Relaxed point defects in CaZnSe2Ba4O12 (R-3m)

Each is one defect in a periodic cell, named by the atoms that it adds and removes. Nearby atoms may have rearranged, and its site needn't be the most stable one. Unless it was free, the lattice is the bulk crystal's, which may come from another functional.

O in place of one Ca atom (Ba12Ca2O37Se6Zn3, charge +2), loosely relaxed in r2SCAN:
60
Lattice="-8.5731 -4.9497 0 -8.5731 4.9497 0 -2.8577 -1.6499 -9.3662" pbc="T T T"
Ca -8.562 -1.655 -9.357
O -3.989 -1.058 -8.433
Ba -11.399 -3.354 -8.198
Ba -8.75 1.737 -8.227
O -14.239 -3.576 -8.087
O -6.905 -0.733 -8.077
Ba -14.307 1.602 -8.106
O -9.821 -5.652 -7.958
O -8.56 -3.464 -7.982
O -12.712 -0.778 -8.002
O -15.857 -0.741 -7.987
O -10.151 -0.743 -8.006
O -11.486 1.422 -7.957
Se -8.573 -4.949 -6.951
Se -11.443 -0.026 -6.97
Se -5.908 0.101 -6.892
O -13.014 -4.26 -6.063
O -5.685 -1.452 -6.054
O -9.931 -4.167 -5.855
O -7.28 -4.189 -5.869
O -17.152 -1.512 -5.862
O -11.437 -1.516 -5.914
O -12.794 0.751 -5.88
O -10.127 0.765 -5.879
O -7.13 0.815 -5.934
Ba -11.416 3.291 -5.911
Ba -8.607 -1.663 -5.811
Ba -14.298 -1.63 -5.816
Zn -11.337 -3.21 -4.694
Zn -14.363 1.528 -4.665
Zn -8.623 1.7 -4.675
Ba -8.559 -4.939 -3.478
O -12.93 -2.461 -3.499
O -4.274 -2.467 -3.492
O -9.892 -2.364 -3.471
O -7.217 -2.355 -3.51
O -14.26 -0.17 -3.466
O -8.566 -0.088 -3.471
Ba -11.421 -0.031 -3.548
Ba -5.739 0.025 -3.545
O -7.006 2.489 -3.481
O -2.833 -0.203 -3.348
O -10.16 2.603 -3.341
Se -3.066 -1.762 -2.517
Se -14.261 -1.684 -2.399
Se -8.559 -1.577 -2.408
O -8.492 -3.04 -1.439
O -15.505 -0.963 -1.395
O -12.959 -0.95 -1.375
O -7.263 -0.847 -1.383
O -5.652 1.792 -1.368
Ba -11.389 -3.268 -1.257
O -9.819 -0.863 -1.347
O -4.065 -0.925 -1.335
O -11.391 1.92 -1.317
Ba -8.536 1.717 -1.163
Ba -14.429 1.549 -1.135
O -9.743 4.27 -0.874
O -0.422 0.108 -0.087
Ca -11.427 -0.001 -0.002

O in place of one Ca atom (Ba12Ca2O37Se6Zn3, charge -2), loosely relaxed in r2SCAN:
60
Lattice="-8.5731 -4.9497 0 -8.5731 4.9497 0 -2.8577 -1.6499 -9.3662" pbc="T T T"
O -4.24 -1.318 -8.903
Ba -11.359 -3.348 -8.226
Ba -14.187 1.616 -8.19
Ba -8.693 1.718 -8.199
O -14.32 -3.46 -7.997
O -8.522 -3.465 -8.018
O -12.678 -0.813 -8.033
O -10.104 -0.791 -8.024
O -18.364 -0.715 -7.983
O -15.833 -0.745 -8.011
O -6.887 -0.749 -8.037
O -11.41 1.376 -7.983
O -4.19 -0.518 -7.728
Se -11.401 -0.057 -6.991
Se -17.118 0.001 -6.975
Se -5.784 0.073 -6.901
O -9.863 -4.178 -5.898
O -11.406 -1.556 -5.931
O -17.11 -1.518 -5.885
O -5.714 -1.494 -5.891
O -12.745 0.707 -5.899
O -10.077 0.704 -5.9
O -15.813 0.763 -5.901
O -7.095 0.757 -5.918
Ba -11.378 3.236 -5.865
O -13.045 -4.099 -5.827
Ba -8.563 -1.678 -5.809
Ba -14.29 -1.627 -5.801
Zn -11.405 -3.354 -4.705
Zn -14.285 1.646 -4.683
Zn -8.604 1.677 -4.66
Ba -11.429 -0.029 -3.563
O -12.982 -2.41 -3.458
O -9.894 -2.392 -3.495
O -7.225 -2.387 -3.48
O -2.892 -0.175 -3.526
O -14.279 -0.135 -3.455
O -8.551 -0.13 -3.461
Ba -17.146 -0.005 -3.456
Ba -5.706 -0.006 -3.528
O -10.146 2.446 -3.52
O -12.769 2.5 -3.478
O -7.028 2.507 -3.46
Se -14.27 -1.668 -2.378
Se -8.55 -1.614 -2.392
Se -11.462 3.241 -2.422
O -10.191 3.937 -1.477
O -8.554 -3.046 -1.403
O -15.521 -0.952 -1.368
O -4.156 -0.956 -1.38
O -9.833 -0.868 -1.363
O -7.269 -0.866 -1.35
O -11.479 1.766 -1.376
Ba -11.326 -3.36 -1.28
O -12.986 -0.933 -1.343
O -5.68 1.803 -1.339
Ba -14.4 1.575 -1.181
Ba -8.57 1.765 -1.181
Ca -11.425 -0.025 -0.007
Ca -5.656 -0.003 -0.003

O in place of one Ca atom (Ba12Ca2O37Se6Zn3, charge -4), loosely relaxed in r2SCAN:
60
Lattice="-8.5731 -4.9497 0 -8.5731 4.9497 0 -2.8577 -1.6499 -9.3662" pbc="T T T"
O -13.146 -5.174 -8.466
O -3.795 -1.428 -8.308
Ba -8.753 1.745 -8.185
Ba -11.347 -3.396 -8.115
O -7.118 -0.686 -8.082
Ba -14.15 1.669 -8.139
O -8.472 -3.448 -8.021
O -14.536 -3.324 -7.987
O -12.672 -0.857 -8.046
O -10.109 -0.821 -8.041
O -18.32 -0.686 -8.006
O -15.799 -0.726 -8.037
O -11.405 1.323 -8.044
Se -5.916 0.14 -7.078
Se -11.392 -0.074 -7
Se -17.075 -0.003 -6.978
O -9.779 -4.182 -5.906
Ba -2.883 -1.65 -5.891
O -17.106 -1.524 -5.918
O -11.354 -1.538 -5.941
O -12.7 0.646 -5.942
O -15.792 0.695 -5.919
O -10.097 0.714 -5.938
O -12.703 -4.023 -5.773
O -5.683 -1.874 -5.767
Ba -14.251 -1.686 -5.788
Ba -8.492 -1.673 -5.796
O -7.246 0.848 -5.801
Zn -11.307 -3.296 -4.733
Zn -14.261 1.539 -4.679
Zn -8.641 1.69 -4.71
Ba -5.68 -0.046 -3.686
Ba -11.409 -0.015 -3.574
O -9.953 -2.442 -3.505
O -2.861 -0.217 -3.479
O -14.287 -0.062 -3.46
Ba -17.142 -0.023 -3.459
O -10.062 2.448 -3.485
O -13.013 -2.357 -3.43
O -7.289 -2.383 -3.427
O -8.59 -0.172 -3.418
O -12.69 2.495 -3.43
O -7.006 2.55 -3.439
Se -14.29 -1.653 -2.363
Se -8.566 -1.649 -2.357
Se -11.431 3.254 -2.383
Ba -11.398 -3.37 -1.372
O -8.593 -3.094 -1.375
O -4.16 -0.959 -1.358
O -15.537 -0.922 -1.354
O -10.187 3.967 -1.387
O -13.006 -0.905 -1.332
O -9.873 -0.918 -1.349
O -7.307 -0.892 -1.319
O -11.431 1.778 -1.345
O -5.699 1.814 -1.341
Ba -14.399 1.578 -1.172
Ba -8.566 1.752 -1.19
Ca -11.418 0.006 -0.025
Ca -5.717 -0.026 -0.045

O in place of one Ca atom (Ba12Ca2O37Se6Zn3, charge +1, atomic moments summing to 0.9 μB), loosely relaxed in r2SCAN:
60
Lattice="-8.5731 -4.9497 0 -8.5731 4.9497 0 -2.8577 -1.6499 -9.3662" pbc="T T T"
Ca -8.563 -1.654 -9.354
O -4.014 -0.991 -8.478
Ba -11.396 -3.36 -8.208
Ba -8.754 1.742 -8.221
O -14.244 -3.567 -8.086
O -6.914 -0.716 -8.073
Ba -14.249 1.619 -8.114
O -9.811 -5.648 -7.96
O -8.537 -3.463 -7.983
O -12.708 -0.786 -8.012
O -10.139 -0.765 -7.993
O -15.844 -0.734 -7.986
O -11.452 1.401 -7.959
Se -17.139 0.002 -6.951
Se -11.443 -0.027 -6.971
Se -5.901 0.109 -6.893
O -13.008 -4.247 -6.059
O -5.678 -1.438 -6.063
O -9.921 -4.158 -5.855
O -7.268 -4.182 -5.874
O -17.142 -1.508 -5.858
O -11.436 -1.522 -5.914
O -12.793 0.751 -5.876
O -10.11 0.761 -5.865
O -7.121 0.82 -5.934
Ba -11.41 3.293 -5.944
Ba -8.601 -1.664 -5.797
Ba -14.286 -1.623 -5.811
Zn -11.343 -3.195 -4.704
Zn -8.63 1.693 -4.672
Zn -14.371 1.514 -4.642
Ba -11.43 -0.037 -3.565
Ba -8.557 -4.933 -3.462
O -12.932 -2.467 -3.498
O -4.276 -2.468 -3.497
O -9.902 -2.361 -3.481
O -7.208 -2.367 -3.502
O -14.26 -0.173 -3.461
O -8.557 -0.092 -3.473
Ba -5.748 0.024 -3.546
O -7.016 2.483 -3.479
O -2.844 -0.214 -3.361
O -10.165 2.596 -3.346
Se -3.066 -1.763 -2.521
Se -14.269 -1.682 -2.391
Se -8.558 -1.581 -2.401
O -8.561 -3.015 -1.418
O -15.508 -0.976 -1.382
O -12.965 -0.945 -1.371
O -7.261 -0.851 -1.373
O -9.829 -0.83 -1.364
O -5.656 1.788 -1.366
Ba -11.377 -3.275 -1.259
O -4.08 -0.937 -1.343
O -11.419 1.912 -1.327
Ba -8.538 1.728 -1.158
Ba -14.476 1.536 -1.129
O -1.179 -0.668 -0.902
Ca -11.434 0.001 -0.005
O -0.401 0.01 -0.027

O in place of one Ca atom (Ba12Ca2O37Se6Zn3, charge -1, atomic moments summing to 0.9 μB), loosely relaxed in r2SCAN:
60
Lattice="-8.5731 -4.9497 0 -8.5731 4.9497 0 -2.8577 -1.6499 -9.3662" pbc="T T T"
O -3.945 -1.106 -9.03
Ba -11.361 -3.357 -8.199
Ba -14.197 1.63 -8.184
Ba -8.741 1.74 -8.208
O -14.225 -3.55 -8.072
O -6.862 -0.764 -8.088
O -8.516 -3.461 -8.003
O -12.696 -0.798 -8.026
O -10.135 -0.779 -8.017
O -18.366 -0.708 -7.965
O -15.82 -0.731 -7.998
O -11.438 1.404 -7.98
O -4.128 -0.816 -7.761
Se -17.118 0.004 -6.961
Se -11.426 -0.036 -6.982
Se -5.82 0.066 -6.914
O -7.106 0.787 -5.983
O -13.034 -4.172 -5.921
O -9.867 -4.167 -5.877
O -11.424 -1.552 -5.928
O -17.101 -1.512 -5.869
O -5.72 -1.467 -5.94
O -12.768 0.722 -5.891
O -10.093 0.713 -5.895
O -15.809 0.77 -5.897
Ba -8.583 -1.675 -5.807
Ba -14.283 -1.628 -5.802
Ba -11.333 3.223 -5.777
Zn -11.393 -3.337 -4.704
Zn -14.294 1.594 -4.644
Zn -8.597 1.674 -4.627
Ba -11.436 -0.024 -3.556
O -12.979 -2.426 -3.471
O -9.893 -2.376 -3.492
O -7.224 -2.39 -3.48
O -14.282 -0.152 -3.456
O -2.895 -0.157 -3.507
O -8.548 -0.12 -3.464
Ba -5.71 -0.014 -3.532
O -12.77 2.503 -3.467
O -10.127 2.463 -3.457
O -7.025 2.497 -3.468
Ba -17.15 -0.005 -3.437
Se -14.286 -1.673 -2.382
Se -8.561 -1.607 -2.391
Se -11.477 3.254 -2.392
O -8.559 -3.05 -1.407
O -15.53 -0.956 -1.371
O -4.184 -0.952 -1.372
O -9.84 -0.867 -1.363
O -10.223 3.966 -1.42
Ba -11.393 -3.333 -1.335
O -12.993 -0.945 -1.347
O -7.286 -0.868 -1.344
O -11.498 1.785 -1.348
O -5.688 1.8 -1.344
Ba -14.407 1.573 -1.163
Ba -8.578 1.768 -1.168
Ca -11.43 -0.025 -0.009
Ca -5.69 -0.003 0.001

O in place of one Ca atom (Ba12Ca2O37Se6Zn3, charge -3, atomic moments summing to 0.9 μB), loosely relaxed in r2SCAN:
60
Lattice="-8.5731 -4.9497 0 -8.5731 4.9497 0 -2.8577 -1.6499 -9.3662" pbc="T T T"
O -13.079 -5.291 -8.457
O -3.731 -1.468 -8.33
Ba -14.177 1.649 -8.158
Ba -8.745 1.747 -8.213
Ba -11.358 -3.377 -8.136
O -8.477 -3.458 -8.012
O -14.485 -3.371 -8.007
O -12.676 -0.843 -8.026
O -10.114 -0.831 -8.022
O -18.326 -0.696 -7.991
O -15.798 -0.733 -8.017
O -7.114 -0.682 -8.048
O -11.387 1.322 -8.029
Se -11.388 -0.072 -6.991
Se -17.078 -0.007 -6.973
Se -5.93 0.132 -7.027
O -9.79 -4.19 -5.895
O -17.101 -1.545 -5.903
O -11.37 -1.531 -5.919
O -15.789 0.704 -5.905
O -12.697 0.679 -5.926
O -10.064 0.722 -5.918
O -7.144 0.796 -5.851
Ba -11.43 3.296 -5.862
O -12.743 -4.053 -5.825
O -5.688 -1.791 -5.843
Ba -14.248 -1.662 -5.8
Ba -8.528 -1.695 -5.802
Zn -11.345 -3.322 -4.745
Zn -14.258 1.6 -4.699
Zn -8.62 1.693 -4.692
Ba -11.414 -0.006 -3.564
Ba -5.67 -0.04 -3.633
O -9.945 -2.423 -3.494
O -2.87 -0.196 -3.476
O -14.292 -0.086 -3.46
Ba -17.149 -0.011 -3.462
O -10.095 2.472 -3.475
O -7.03 2.531 -3.459
O -13.017 -2.371 -3.441
O -7.284 -2.392 -3.432
O -8.576 -0.154 -3.441
O -12.717 2.503 -3.439
Se -14.294 -1.653 -2.38
Se -8.573 -1.638 -2.369
Se -11.441 3.262 -2.379
Ba -11.413 -3.343 -1.358
O -8.6 -3.078 -1.373
O -15.545 -0.927 -1.373
O -9.87 -0.898 -1.359
O -4.166 -0.947 -1.357
O -10.199 3.98 -1.379
O -13.016 -0.908 -1.338
O -7.304 -0.887 -1.334
O -11.449 1.787 -1.341
O -5.711 1.815 -1.345
Ba -5.824 -3.358 -1.17
Ba -8.576 1.747 -1.186
Ca -11.423 0 -0.021
Ca -5.715 -0.024 -0.033

O in place of one Zn atom (Ba12Ca3O37Se6Zn2, charge +2), loosely relaxed in r2SCAN:
60
Lattice="-8.5731 -4.9497 0 -8.5731 4.9497 0 -2.8577 -1.6499 -9.3662" pbc="T T T"
Ca -8.564 -1.75 -9.318
Ba -11.488 -3.309 -8.146
O -18.475 -0.798 -8.146
O -12.676 -0.801 -8.07
O -7.011 -0.702 -8.053
O -4.445 -0.706 -8.06
O -11.382 1.411 -8.079
Ba -8.582 1.576 -8.091
Ba -14.235 1.664 -8.111
O -14.31 -3.456 -8.031
O -10.128 -0.799 -8.023
O -8.497 -3.547 -7.939
O -15.869 -0.712 -7.944
Se -17.315 -0.136 -7.117
Se -11.399 -0.063 -7.02
Se -5.728 0.015 -7.013
O -9.787 -4.242 -5.96
O -17.132 -1.46 -5.953
O -5.735 -1.393 -5.984
O -12.645 0.642 -6.017
O -12.948 -4.142 -5.921
O -11.397 -1.601 -5.92
O -10.07 0.715 -5.942
O -7.071 0.82 -5.901
Ba -14.266 -1.729 -5.825
Ba -8.543 -1.652 -5.773
Ba -11.556 3.223 -5.765
O -15.337 0.936 -5.653
Zn -11.446 -3.313 -4.692
Zn -8.637 1.545 -4.663
O -14.625 1.342 -4.605
O -14.3 0.326 -3.802
Ba -8.648 -4.956 -3.561
Ba -5.722 -0.093 -3.595
Ba -11.45 0.025 -3.602
O -9.954 -2.405 -3.451
O -2.829 -0.072 -3.452
O -10.047 2.565 -3.46
O -13.068 -2.321 -3.401
O -7.357 -2.275 -3.351
O -4.074 -2.347 -3.389
O -8.65 -0.094 -3.387
O -6.992 2.584 -3.415
Se -2.851 -1.643 -2.363
Se -8.661 -1.653 -2.334
Se -14.327 -1.859 -2.244
O -15.549 -0.878 -1.442
O -13.112 -0.878 -1.402
O -1.575 -0.907 -1.357
Ba -5.721 -3.244 -1.333
O -8.639 -3.137 -1.324
O -9.933 -0.937 -1.319
O -7.385 -0.914 -1.267
O -4.105 -0.897 -1.306
O -11.403 1.839 -1.314
Ba -11.433 -3.325 -1.21
Ba -8.629 1.605 -1.208
O -5.755 1.744 -1.224
Ca -11.481 0.017 -0.009
Ca -8.619 4.906 -0.032

O in place of one Zn atom (Ba12Ca3O37Se6Zn2, charge -2), loosely relaxed in r2SCAN:
60
Lattice="-8.5731 -4.9497 0 -8.5731 4.9497 0 -2.8577 -1.6499 -9.3662" pbc="T T T"
Ca -8.55 -1.68 -9.351
Ca -14.302 -1.617 -9.342
O -8.748 -3.554 -8.181
Ba -11.461 -3.285 -8.131
O -12.645 -0.766 -8.057
O -15.922 -0.718 -8.067
O -4.434 -0.697 -8.055
O -11.372 1.458 -8.069
Ba -8.554 1.648 -8.119
Ba -14.214 1.667 -8.051
O -14.282 -3.437 -8.012
O -18.495 -0.84 -8.022
O -10.093 -0.735 -8.018
O -6.998 -0.687 -8.044
Se -8.701 -4.976 -7.092
Se -11.369 -0.005 -7
Se -5.707 0.037 -6.986
O -7.446 -3.835 -6.262
O -9.97 -4.2 -5.965
O -5.717 -1.388 -5.978
O -12.589 0.701 -5.991
O -12.941 -4.159 -5.918
O -11.345 -1.534 -5.918
O -17.098 -1.408 -5.916
O -10.026 0.802 -5.923
O -7.032 0.832 -5.906
Ba -2.925 -1.688 -5.758
Ba -14.217 -1.644 -5.747
Ba -8.562 -1.555 -5.733
O -15.204 0.65 -5.194
Zn -11.408 -3.301 -4.669
Zn -8.555 1.665 -4.636
Ba -5.709 -0.068 -3.572
Ba -11.477 0.033 -3.573
Ba -8.509 -4.9 -3.548
O -12.941 -2.514 -3.395
O -9.946 -2.375 -3.406
O -7.383 -2.313 -3.354
O -8.633 -0.069 -3.401
O -2.809 -0.106 -3.413
O -7.025 2.489 -3.414
O -12.634 2.599 -3.362
O -10.058 2.564 -3.422
O -14.201 -0.293 -3.297
Se -14.261 -1.715 -2.322
Se -8.611 -1.612 -2.335
Se -11.39 3.319 -2.349
Ba -5.715 -3.3 -1.379
O -8.608 -3.093 -1.276
O -15.549 -0.97 -1.273
O -9.887 -0.89 -1.303
O -7.341 -0.862 -1.28
O -4.086 -0.895 -1.283
O -11.382 1.843 -1.291
O -5.723 1.765 -1.307
O -10.122 4.044 -1.309
Ba -11.421 -3.304 -1.216
O -12.98 -1.015 -1.233
Ba -8.562 1.652 -1.219
Ca -8.581 4.941 -0.013

O in place of one Zn atom (Ba12Ca3O37Se6Zn2, charge -4), loosely relaxed in r2SCAN:
60
Lattice="-8.5731 -4.9497 0 -8.5731 4.9497 0 -2.8577 -1.6499 -9.3662" pbc="T T T"
O -8.619 -3.493 -8.175
O -15.905 -0.769 -8.172
O -14.306 -3.439 -8.073
Ba -11.448 -3.287 -8.079
O -18.482 -0.775 -8.106
O -12.677 -0.761 -8.097
O -10.129 -0.771 -8.07
O -6.995 -0.703 -8.097
O -4.409 -0.668 -8.095
O -11.358 1.464 -8.097
Ba -8.571 1.628 -8.08
Ba -5.671 -3.274 -7.935
Se -17.206 -0.036 -7.19
Se -11.382 -0.027 -7.014
Se -5.714 0.056 -7.015
O -13.019 -4.095 -5.975
O -11.406 -1.529 -5.967
O -5.681 -1.369 -6.028
O -12.602 0.712 -6.028
O -10.057 0.678 -5.972
O -7.029 0.782 -5.972
O -10.168 -4.061 -5.769
O -7.065 -4.077 -5.773
O -17.169 -1.823 -5.768
Ba -8.52 -1.739 -5.753
Ba -14.339 -1.557 -5.753
Ba -11.427 3.301 -5.745
O -14.602 1.464 -4.906
Zn -11.494 -3.261 -4.662
Zn -8.57 1.578 -4.661
Ba -8.544 -4.932 -3.709
Ba -5.72 -0.1 -3.615
Ba -11.518 0.045 -3.615
O -12.922 -2.538 -3.441
O -9.964 -2.326 -3.365
O -7.422 -2.297 -3.355
O -14.274 -0.335 -3.354
O -2.838 -0.143 -3.367
O -8.657 -0.027 -3.444
O -6.996 2.428 -3.365
O -12.667 2.584 -3.37
O -10.114 2.562 -3.365
Se -14.285 -1.734 -2.328
Se -8.642 -1.606 -2.33
Se -2.853 -1.648 -2.336
Ba -14.313 1.634 -1.47
O -8.625 -3.085 -1.267
O -15.558 -0.98 -1.268
O -12.978 -0.997 -1.289
O -9.877 -0.859 -1.302
O -4.125 -0.917 -1.277
O -1.587 -0.916 -1.28
O -7.351 -0.841 -1.29
O -11.428 1.835 -1.276
O -5.683 1.773 -1.3
Ba -11.431 -3.314 -1.219
Ba -8.585 1.655 -1.219
Ca -11.435 0.018 -0.019
Ca -5.7 -0.015 -0.019
Ca -0.026 -0.016 -0.039

O in place of one Zn atom (Ba12Ca3O37Se6Zn2, charge +1, atomic moments summing to 0.9 μB), loosely relaxed in r2SCAN:
60
Lattice="-8.5731 -4.9497 0 -8.5731 4.9497 0 -2.8577 -1.6499 -9.3662" pbc="T T T"
Ca -8.565 -1.747 -9.316
Ba -11.488 -3.297 -8.153
O -18.47 -0.799 -8.151
O -12.669 -0.802 -8.086
O -7.009 -0.695 -8.051
O -4.436 -0.692 -8.054
O -11.358 1.418 -8.096
Ba -8.577 1.574 -8.087
Ba -14.223 1.666 -8.071
O -14.302 -3.45 -8.03
O -10.118 -0.796 -8.021
O -15.872 -0.72 -7.955
O -8.493 -3.551 -7.943
Se -17.312 -0.139 -7.121
Se -11.395 -0.056 -7.026
Se -5.723 0.022 -7
O -9.794 -4.251 -5.974
O -17.129 -1.461 -5.957
O -5.724 -1.384 -5.976
O -12.606 0.66 -6.018
O -12.942 -4.123 -5.914
O -11.381 -1.595 -5.926
O -10.036 0.726 -5.945
O -7.049 0.834 -5.904
Ba -14.248 -1.685 -5.832
Ba -8.544 -1.649 -5.756
Ba -11.545 3.223 -5.769
O -15.424 0.963 -5.623
Zn -11.444 -3.309 -4.685
O -14.496 1.3 -4.7
Zn -8.643 1.532 -4.654
O -14.335 0.322 -3.781
Ba -5.744 -0.122 -3.595
Ba -11.453 0.025 -3.602
Ba -8.65 -4.943 -3.547
O -10.073 2.552 -3.452
O -9.995 -2.405 -3.441
O -7.428 -2.351 -3.358
O -13.082 -2.342 -3.399
O -4.082 -2.348 -3.384
O -8.641 -0.092 -3.397
O -2.851 -0.073 -3.448
O -6.998 2.574 -3.413
Se -2.853 -1.642 -2.364
Se -8.643 -1.649 -2.335
Se -14.334 -1.857 -2.248
Ba -5.743 -3.255 -1.372
O -15.557 -0.891 -1.435
O -13.108 -0.891 -1.402
O -8.659 -3.128 -1.298
O -9.926 -0.919 -1.327
O -7.372 -0.906 -1.261
O -4.112 -0.895 -1.303
O -1.581 -0.91 -1.347
O -11.416 1.842 -1.303
Ba -11.418 -3.329 -1.208
Ba -8.642 1.6 -1.204
O -5.758 1.745 -1.23
Ca -11.473 0.016 -0.01
Ca -8.627 4.909 -0.032

O in place of one Zn atom (Ba12Ca3O37Se6Zn2, charge -1, atomic moments summing to 0.9 μB), loosely relaxed in r2SCAN:
60
Lattice="-8.5731 -4.9497 0 -8.5731 4.9497 0 -2.8577 -1.6499 -9.3662" pbc="T T T"
Ca -8.56 -1.682 -9.359
Ca -14.299 -1.625 -9.355
O -8.637 -3.531 -8.073
Ba -11.455 -3.278 -8.141
Ba -5.662 -3.261 -8.099
O -18.435 -0.827 -8.069
O -12.657 -0.767 -8.06
O -6.995 -0.688 -8.06
O -4.428 -0.695 -8.053
O -11.391 1.459 -8.068
Ba -8.553 1.626 -8.136
O -14.271 -3.448 -8.014
O -15.843 -0.672 -7.962
O -10.108 -0.722 -8.023
Se -8.69 -5.01 -7.074
Se -11.396 -0.007 -7.005
Se -5.711 0.021 -6.991
O -9.902 -4.216 -5.978
O -7.442 -3.785 -5.953
O -5.722 -1.399 -5.983
O -12.606 0.711 -5.983
O -12.925 -4.161 -5.917
O -11.358 -1.534 -5.921
O -17.073 -1.409 -5.904
O -10.053 0.822 -5.924
O -7.031 0.832 -5.915
Ba -14.203 -1.716 -5.753
Ba -2.941 -1.691 -5.751
Ba -8.602 -1.492 -5.759
O -14.913 0.802 -5.338
Zn -11.436 -3.302 -4.628
Zn -8.575 1.644 -4.611
Ba -5.72 -0.082 -3.57
Ba -11.496 0.03 -3.558
Ba -8.55 -4.931 -3.526
O -12.968 -2.497 -3.389
O -9.961 -2.397 -3.428
O -7.39 -2.349 -3.387
O -8.64 -0.094 -3.402
O -2.81 -0.104 -3.424
O -7.044 2.471 -3.419
O -12.649 2.593 -3.377
O -10.063 2.562 -3.427
O -14.264 -0.286 -3.335
Se -8.612 -1.641 -2.355
Se -11.408 3.311 -2.363
Se -14.293 -1.709 -2.331
Ba -5.718 -3.3 -1.402
O -8.616 -3.115 -1.298
O -15.579 -0.969 -1.291
O -13.016 -0.973 -1.254
O -9.885 -0.917 -1.318
O -7.34 -0.898 -1.289
O -4.092 -0.897 -1.289
O -5.736 1.781 -1.304
O -11.392 1.85 -1.288
O -10.138 4.043 -1.326
Ba -11.439 -3.296 -1.212
Ba -8.574 1.633 -1.217
Ca -8.589 4.939 -0.016

O in place of one Zn atom (Ba12Ca3O37Se6Zn2, charge -3, atomic moments summing to 0.9 μB), loosely relaxed in r2SCAN:
60
Lattice="-8.5731 -4.9497 0 -8.5731 4.9497 0 -2.8577 -1.6499 -9.3662" pbc="T T T"
O -8.597 -3.479 -8.144
O -14.311 -3.449 -8.064
Ba -11.454 -3.286 -8.085
O -18.46 -0.76 -8.076
O -15.883 -0.752 -8.141
O -12.692 -0.756 -8.098
O -10.145 -0.768 -8.062
O -7.001 -0.71 -8.103
O -4.419 -0.679 -8.096
O -11.377 1.464 -8.09
Ba -8.574 1.624 -8.085
Ba -5.659 -3.265 -8.05
Se -8.615 -4.973 -7.177
Se -11.417 -0.024 -7.016
Se -5.728 0.029 -7.02
O -13.027 -4.125 -5.974
O -11.435 -1.522 -5.971
O -5.696 -1.4 -6.044
O -12.641 0.719 -6.036
O -10.092 0.683 -5.97
O -7.037 0.76 -5.974
O -10.147 -4.041 -5.759
O -17.15 -1.816 -5.759
Ba -14.334 -1.654 -5.775
Ba -8.598 -1.685 -5.776
Ba -2.864 -1.654 -5.746
O -15.467 0.967 -5.628
O -5.941 -3.43 -4.841
Zn -11.505 -3.28 -4.669
Zn -8.585 1.579 -4.663
Ba -17.169 -0.015 -3.664
Ba -5.722 -0.098 -3.609
Ba -11.517 0.038 -3.607
O -8.655 -0.043 -3.45
O -12.935 -2.533 -3.448
O -9.953 -2.324 -3.374
O -7.423 -2.305 -3.379
O -14.282 -0.338 -3.375
O -2.837 -0.144 -3.365
O -6.991 2.431 -3.371
O -12.666 2.583 -3.363
O -10.113 2.559 -3.363
Se -14.286 -1.731 -2.345
Se -8.636 -1.61 -2.349
Se -11.427 3.299 -2.331
Ba -14.309 1.634 -1.464
O -8.612 -3.088 -1.291
O -15.556 -0.973 -1.286
O -12.99 -0.988 -1.311
O -9.87 -0.865 -1.31
O -7.346 -0.86 -1.316
O -4.121 -0.918 -1.27
O -11.428 1.836 -1.268
O -5.684 1.779 -1.309
O -10.153 4.036 -1.279
Ba -11.434 -3.309 -1.223
Ba -8.583 1.648 -1.219
Ca -8.582 -4.955 -0.039
Ca -11.438 0.003 -0.026
Ca -5.715 -0.009 -0.027

O in place of one Se atom (Ba12Ca3O37Se5Zn3, charge -2), loosely relaxed in r2SCAN:
60
Lattice="-8.5731 -4.9497 0 -8.5731 4.9497 0 -2.8577 -1.6499 -9.3662" pbc="T T T"
Ca -14.29 -1.673 -9.351
Ca -8.595 -1.637 -9.35
Ca -11.405 -6.583 -9.297
O -9.808 -5.661 -8.107
O -14.35 -3.458 -8.078
O -8.503 -3.455 -8.063
Ba -11.433 -3.328 -8.148
O -12.7 -0.791 -8.064
O -10.171 -0.797 -8.078
O -15.818 -0.685 -8.063
O -7.036 -0.701 -8.064
O -4.481 -0.717 -8.094
O -11.436 1.43 -8.091
Ba -8.601 1.665 -8.149
Ba -5.681 -3.278 -7.975
Se -8.553 -4.937 -7.04
Se -11.428 -0.031 -7.038
Se -5.741 0.02 -7.039
O -13.06 -4.166 -6.015
O -9.804 -4.179 -6.013
O -17.097 -1.449 -6.013
O -5.771 -1.429 -5.983
O -12.697 0.669 -5.982
O -10.141 0.675 -6.014
O -7.193 -4.152 -5.897
O -11.422 -1.607 -5.938
O -7.103 0.813 -5.938
Ba -14.289 -1.653 -5.787
Ba -8.578 -1.648 -5.786
Ba -2.858 -1.646 -5.549
Zn -11.433 -3.146 -4.694
Zn -8.442 1.572 -4.693
Zn -5.865 -3.385 -4.63
O -2.866 0.271 -3.654
O -9.772 2.333 -3.654
Ba -8.744 -5.045 -3.575
O -4.512 -2.605 -3.64
Ba -5.55 -0.087 -3.584
Ba -11.426 0.185 -3.58
O -7.334 -2.459 -3.406
O -12.976 -2.306 -3.409
O -9.887 -2.322 -3.413
O -14.374 -0.171 -3.406
O -8.485 -0.182 -3.407
O -6.957 2.5 -3.412
Se -8.573 -1.656 -2.383
Se -14.295 -1.645 -2.383
O -2.846 -1.64 -1.732
Ba -11.434 -3.261 -1.356
Ba -8.543 1.63 -1.352
Ba -5.738 -3.313 -1.338
O -8.63 -3.14 -1.308
O -15.608 -0.952 -1.307
O -7.262 -0.965 -1.303
O -13.041 -0.855 -1.304
O -9.829 -0.869 -1.309
O -5.669 1.823 -1.31
O -4.003 -0.968 -1.171
O -1.682 -0.968 -1.181
O -11.416 1.972 -1.172
